Relaxed surfaces of KNaMg2H2F4 (Immm)

Miller indices refer to the conventional cell with roughly a = 7.5 Å, b = 7.8 Å, c = 7.9 Å. A slab's termination, or an adsorbate's site, needn't be the most stable one. Unless it was free, the lattice is the bulk crystal's, which may come from another functional.

A (100) slab (24 F, 12 H, 6 K, 12 Mg and 6 Na atoms), relaxed in r2SCAN+rVV10 with the first 20 atoms held:
60
Lattice="7.8197 0 0 0 7.8915 0 0 0 25.3739" pbc="T T F"
F 3.91 2.258 11.606
F 3.91 5.633 11.606
F 1.683 3.946 11.731
F 6.137 3.946 11.731
Mg 1.955 1.973 11.855
Mg 5.865 1.973 11.855
Mg 1.955 5.919 11.855
Mg 5.865 5.919 11.855
F 2.227 0 11.98
F 5.592 0 11.98
F 0 1.687 12.105
F 0 6.204 12.105
Na 0 0 13.768
Na 3.91 0 13.768
H 2.165 2.037 13.768
H 5.655 2.037 13.768
K 0 3.946 13.768
K 3.91 3.946 13.768
H 2.165 5.855 13.768
H 5.655 5.855 13.768
F 1.985 0 7.937
F 5.835 0 7.937
F 0 2.002 7.859
F 0 5.89 7.859
Mg 1.937 1.974 8.126
F 3.91 2.048 8.083
Mg 5.882 1.974 8.126
F 3.91 5.843 8.083
Mg 1.937 5.917 8.126
Mg 5.882 5.917 8.126
F 1.939 3.946 8.154
F 5.881 3.946 8.154
Na 0 3.946 9.774
Na 3.91 3.946 9.824
K 0 0 9.904
K 3.91 0 9.898
H 1.782 1.913 9.968
H 6.038 1.913 9.968
H 1.782 5.978 9.968
H 6.038 5.978 9.968
F 0 1.691 15.481
F 0 6.201 15.481
F 2.22 0 15.646
F 5.599 0 15.646
Mg 1.956 1.966 15.712
Mg 5.864 1.966 15.712
F 1.718 3.946 15.731
F 6.102 3.946 15.731
Mg 1.956 5.926 15.712
Mg 5.864 5.926 15.712
F 3.91 2.223 15.875
F 3.91 5.669 15.875
Na 3.91 3.946 17.348
Na 0 3.946 17.383
K 0 0 17.655
K 3.91 0 17.7
H 1.828 2.04 17.681
H 5.991 2.04 17.681
H 1.828 5.851 17.681
H 5.991 5.851 17.681

A (100) slab (24 F, 12 H, 6 K, 12 Mg and 6 Na atoms), relaxed in r2SCAN+rVV10 with the first 28 atoms held:
60
Lattice="7.8197 0 0 0 7.8915 0 0 0 27.0374" pbc="T T F"
F 2.227 0 11.481
F 5.592 0 11.481
Mg 1.955 1.973 11.606
Mg 5.865 1.973 11.606
Mg 1.955 5.919 11.606
Mg 5.865 5.919 11.606
F 1.683 3.946 11.73
F 6.137 3.946 11.73
F 3.91 2.258 11.855
F 3.91 5.633 11.855
K 0 0 13.519
K 3.91 0 13.519
H 1.745 1.909 13.519
H 6.075 1.909 13.519
Na 0 3.946 13.519
Na 3.91 3.946 13.519
H 1.745 5.982 13.519
H 6.075 5.982 13.519
F 3.91 2.258 15.182
F 3.91 5.633 15.182
F 1.683 3.946 15.307
F 6.137 3.946 15.307
Mg 1.955 1.973 15.432
Mg 5.865 1.973 15.432
Mg 1.955 5.919 15.432
Mg 5.865 5.919 15.432
F 2.227 0 15.556
F 5.592 0 15.556
F 6.747 2.535 6.834
F 6.747 5.356 6.834
K 0.77 3.946 7.588
F 4.703 0 7.76
Mg 5.981 1.423 8.002
Mg 5.981 6.469 8.002
F 7.218 0 8.243
H 2.179 1.883 9.615
H 5.489 2.036 9.62
H 5.489 5.855 9.62
H 2.179 6.009 9.615
Na 3.759 0 9.838
K 3.809 3.946 9.826
Na 0.624 0 9.934
F 7.811 1.633 11.378
F 7.811 6.258 11.378
F 7.811 1.633 15.659
F 7.811 6.258 15.659
Na 0.624 0 17.103
Na 3.759 0 17.199
K 3.809 3.946 17.211
H 2.179 1.883 17.423
H 5.489 2.036 17.418
H 5.489 5.855 17.418
H 2.179 6.009 17.423
F 7.218 0 18.795
Mg 5.981 1.423 19.035
Mg 5.981 6.469 19.035
F 4.703 0 19.277
K 0.77 3.946 19.45
F 6.747 2.535 20.204
F 6.747 5.356 20.204

A (010) slab (24 F, 12 H, 6 K, 12 Mg and 6 Na atoms), relaxed in r2SCAN+rVV10 with the first 20 atoms held:
60
Lattice="7.6516 0 0 0 7.8915 0 0 0 25.6069" pbc="T T F"
K 0 0 11.69
Na 3.826 0 11.69
F 2.162 1.687 11.69
F 5.489 1.687 11.69
Na 0 3.946 11.69
K 3.826 3.946 11.69
F 2.162 6.204 11.69
F 5.489 6.204 11.69
H 0 1.909 13.435
F 1.788 3.946 13.372
F 5.863 3.946 13.372
H 0 5.982 13.435
Mg 1.913 1.973 13.645
Mg 5.739 1.973 13.645
Mg 1.913 5.919 13.645
Mg 5.739 5.919 13.645
F 2.038 0 13.917
F 5.614 0 13.917
H 3.826 2.037 13.855
H 3.826 5.855 13.855
K 0 0 7.649
K 3.826 3.946 7.651
F 1.689 2.216 7.791
F 5.962 2.216 7.791
F 1.689 5.675 7.791
F 5.962 5.675 7.791
Na 0 3.946 8.074
Na 3.826 0 8.27
F 1.937 0 9.501
F 5.715 0 9.501
H 3.826 1.969 9.516
H 3.826 5.922 9.516
Mg 1.886 1.987 9.724
Mg 5.765 1.987 9.724
Mg 1.886 5.905 9.724
Mg 5.765 5.905 9.724
H 0 1.989 9.982
F 1.815 3.946 10.008
F 5.836 3.946 10.008
H 0 5.903 9.982
K 0 0 15.619
Na 3.826 0 15.647
F 1.658 2.228 15.597
F 5.994 2.228 15.597
Na 0 3.946 15.622
F 1.658 5.664 15.597
F 5.994 5.664 15.597
K 3.826 3.946 15.724
F 2.039 0 17.288
F 5.613 0 17.288
Mg 1.871 1.985 17.529
Mg 5.78 1.985 17.529
Mg 1.871 5.907 17.529
Mg 5.78 5.907 17.529
H 3.826 1.989 17.633
H 3.826 5.903 17.633
F 1.839 3.946 17.686
F 5.813 3.946 17.686
H 0 1.818 17.951
H 0 6.074 17.951

A (001) slab (24 F, 12 H, 6 K, 12 Mg and 6 Na atoms), relaxed in r2SCAN+rVV10 with the first 20 atoms held:
60
Lattice="7.6516 0 0 0 7.8197 0 0 0 25.7098" pbc="T T F"
K 0 0 11.726
Na 3.826 0 11.726
F 2.038 2.227 11.726
F 5.614 2.227 11.726
K 0 3.91 11.726
Na 3.826 3.91 11.726
F 2.038 5.592 11.726
F 5.614 5.592 11.726
F 2.162 0 13.413
F 5.489 0 13.413
H 0 1.745 13.635
H 0 6.075 13.635
Mg 1.913 1.955 13.699
Mg 5.739 1.955 13.699
Mg 1.913 5.865 13.699
Mg 5.739 5.865 13.699
H 3.826 2.165 13.762
H 3.826 5.655 13.762
F 1.663 3.91 13.984
F 5.988 3.91 13.984
K 3.826 3.91 7.715
K 3.826 0 7.769
F 1.772 1.767 7.786
F 5.88 1.767 7.786
F 1.772 6.053 7.786
F 5.88 6.053 7.786
Na 0 0 8.015
Na 0 3.91 8.079
F 1.72 3.91 9.527
F 5.931 3.91 9.527
Mg 1.928 1.953 9.739
Mg 5.723 1.953 9.739
H 3.826 2.153 9.657
H 3.826 5.667 9.657
Mg 1.928 5.866 9.739
Mg 5.723 5.866 9.739
H 0 1.779 9.83
H 0 6.041 9.83
F 2.147 0 10.023
F 5.505 0 10.023
K 3.826 0 15.72
F 1.759 1.729 15.672
F 5.893 1.729 15.672
Na 0 3.91 15.695
K 3.826 3.91 15.733
F 1.759 6.091 15.672
F 5.893 6.091 15.672
Na 0 0 15.81
F 1.768 3.91 17.408
F 5.884 3.91 17.408
Mg 1.86 1.942 17.619
Mg 5.791 1.942 17.619
Mg 1.86 5.878 17.619
Mg 5.791 5.878 17.619
F 1.935 0 17.761
F 5.716 0 17.761
H 3.826 2.053 17.785
H 3.826 5.767 17.785
H 0 1.923 17.978
H 0 5.897 17.978

A (110) slab (16 F, 8 H, 4 K, 8 Mg and 4 Na atoms), relaxed in r2SCAN+rVV10 with the first 16 atoms held:
40
Lattice="6.7448 0 0 -2.1282 6.4002 0 0 0 26.1727" pbc="T T F"
F 4.659 1.505 11.602
Mg 3.276 0.07 11.703
Na 6.648 0.07 11.703
K 2.212 3.27 11.703
Mg 5.584 3.27 11.703
F -0.235 5.035 11.805
H 0.084 2.451 12.924
H 2.317 5.548 12.924
F 2.451 1.016 13.249
F 4.426 3.754 13.249
F 6.687 0.041 14.158
Mg 1.01 1.704 14.438
Na 4.382 1.704 14.438
K -0.055 4.904 14.438
Mg 3.318 4.904 14.438
F 2.077 3.367 14.717
F 2.206 0.547 7.982
F 4.794 4.134 7.982
K 4.396 1.694 8.61
F 2.23 3.257 8.867
Na -0.056 4.906 8.894
Mg 1.157 1.58 9.144
Mg 3.482 4.804 9.144
F 6.456 0.208 9.194
F -0.111 2.802 10.045
F 1.923 5.622 10.045
H 1.963 0.986 10.671
H 4.3 4.227 10.671
F -0.485 2.413 15.524
F 2.174 6.099 15.524
H 1.91 1.064 16.097
H 4.21 4.252 16.097
Mg 3.265 0.094 17.111
Mg 5.558 3.273 17.111
F -0.22 5.024 17.058
Na 2.101 3.349 17.264
F 4.116 1.896 17.374
K 6.494 0.181 17.457
H 0.085 2.603 18.247
H 2.173 5.498 18.247
